Relaxed surfaces of Y5GaTe4 (I4/m)

Miller indices refer to the conventional cell with roughly a = 9.7 Å, c = 6.1 Å. A slab's termination, or an adsorbate's site, needn't be the most stable one. Unless it was free, the lattice is the bulk crystal's, which may come from another functional.

A (001) slab with N added as an adsorbate (3 Ga, 1 N, 12 Te and 15 Y atoms), relaxed in RPBE with the first 20 atoms held:
31
Lattice="9.826 0 0 0 9.826 0 0 0 21.4691" pbc="T T F"
Te 6.853 0.929 6.184
Te 0.929 2.973 6.184
Te 8.897 6.853 6.184
Te 2.973 8.897 6.184
Ga 4.913 4.913 6.422
Y 3.974 2.177 6.536
Y 7.649 3.974 6.536
Y 2.177 5.852 6.536
Y 5.852 7.649 6.536
Y 0 0 6.698
Ga 0 0 9.485
Y 7.111 0.957 9.485
Te 4.02 1.883 9.485
Y 0.957 2.715 9.485
Te 7.943 4.02 9.485
Y 4.913 4.913 9.485
Te 1.883 5.806 9.485
Y 8.869 7.111 9.485
Te 5.806 7.943 9.485
Y 2.715 8.869 9.485
Y 0.01 0.044 12.268
Y 3.87 1.98 12.424
Y 2.028 5.849 12.418
Y 7.486 4.078 12.611
Ga 4.627 4.723 12.631
Y 5.842 7.408 12.616
Te 6.823 0.912 12.741
Te 9.006 6.963 12.688
Te 0.877 2.974 12.776
Te 2.945 8.814 12.788
N 6.226 5.523 13.469

A (001) slab (3 Ga, 12 Te and 15 Y atoms), relaxed in RPBE with the first 20 atoms held:
30
Lattice="9.826 0 0 0 9.826 0 0 0 21.4691" pbc="T T F"
Te 6.853 0.929 6.184
Te 0.929 2.973 6.184
Te 8.897 6.853 6.184
Te 2.973 8.897 6.184
Ga 4.913 4.913 6.422
Y 3.974 2.177 6.536
Y 7.649 3.974 6.536
Y 2.177 5.852 6.536
Y 5.852 7.649 6.536
Y 0 0 6.698
Ga 0 0 9.485
Y 7.111 0.957 9.485
Te 4.02 1.883 9.485
Y 0.957 2.715 9.485
Te 7.943 4.02 9.485
Y 4.913 4.913 9.485
Te 1.883 5.806 9.485
Y 8.869 7.111 9.485
Te 5.806 7.943 9.485
Y 2.715 8.869 9.485
Y 0 0.002 12.27
Y 3.974 2.181 12.432
Y 7.648 3.974 12.432
Y 2.181 5.854 12.432
Y 5.855 7.648 12.432
Ga 4.914 4.914 12.549
Te 6.853 0.93 12.779
Te 0.929 2.975 12.78
Te 8.899 6.854 12.781
Te 2.975 8.899 12.781
